Relaxed crystal structures

WO3 (Pnma), relaxed in r2SCAN+U:
{"group": "Pbnm", "cell": {"a": 3.77, "b": 14.651, "c": 3.735}, "sites": [["W", "4c", 0.0225, 0.1021, 0.25], ["O", "4c", 0.4988, 0.4338, 0.25], ["O", "4c", 0.5078, 0.0827, 0.25], ["O", "4c", 0.0127, 0.2169, 0.25]]}

HfW2O8 (P-3m1), relaxed in r2SCAN+U:
{"group": "P-3m1", "cell": {"a": 5.86, "c": 6.177}, "sites": [["Hf", "1a", 0, 0, 0], ["W", "2d", "1/3", "2/3", 0.2883], ["O", "2d", "1/3", "2/3", 0.5672], ["O", "6i", 0.1666, 0.8334, 0.1909]]}

MgWO4 (Cmcm), relaxed in r2SCAN+U:
{"group": "Cmcm", "cell": {"a": 5.769, "b": 8.64, "c": 6.367}, "sites": [["Mg", "4a", 0, 0, 0], ["W", "4c", 0, 0.3554, 0.25], ["O", "8f", 0, 0.2355, 0.0286], ["O", "8g", 0.2575, 0.4757, 0.25]]}

ZnWO4 (Cmcm), relaxed in r2SCAN+U:
{"group": "Cmcm", "cell": {"a": 5.791, "b": 8.584, "c": 6.386}, "sites": [["Zn", "4a", 0, 0, 0], ["W", "4c", 0, 0.3545, 0.25], ["O", "8f", 0, 0.2346, 0.0275], ["O", "8g", 0.2554, 0.4764, 0.25]]}

MnWO4 (Cmcm), relaxed in r2SCAN+U:
{"group": "Cmcm", "cell": {"a": 5.882, "b": 8.806, "c": 6.645}, "sites": [["Mn", "4a", 0, 0, 0], ["W", "4c", 0, 0.3553, 0.25], ["O", "8f", 0, 0.2382, 0.036], ["O", "8g", 0.2529, 0.4726, 0.25]]}

MnWO4 (C2/m), relaxed in r2SCAN+U:
{"group": "C2/m", "cell": {"a": 10.582, "b": 9.561, "c": 7.21, "beta": 106.7}, "sites": [["Mn", "4g", 0.5, 0.1847, 0], ["Mn", "4i", 0.7935, 0.5, 0.6371], ["W", "4h", 0.5, 0.2491, 0.5], ["W", "4i", 0.7315, 0.5, 0.0951], ["O", "8j", 0.541, 0.1526, 0.3087], ["O", "4i", 0.8573, 0.5, 0.9644], ["O", "8j", 0.6362, 0.3476, 1.0316], ["O", "4i", 0.8029, 0.5, 0.3499], ["O", "8j", 0.6381, 0.354, 0.6072]]}
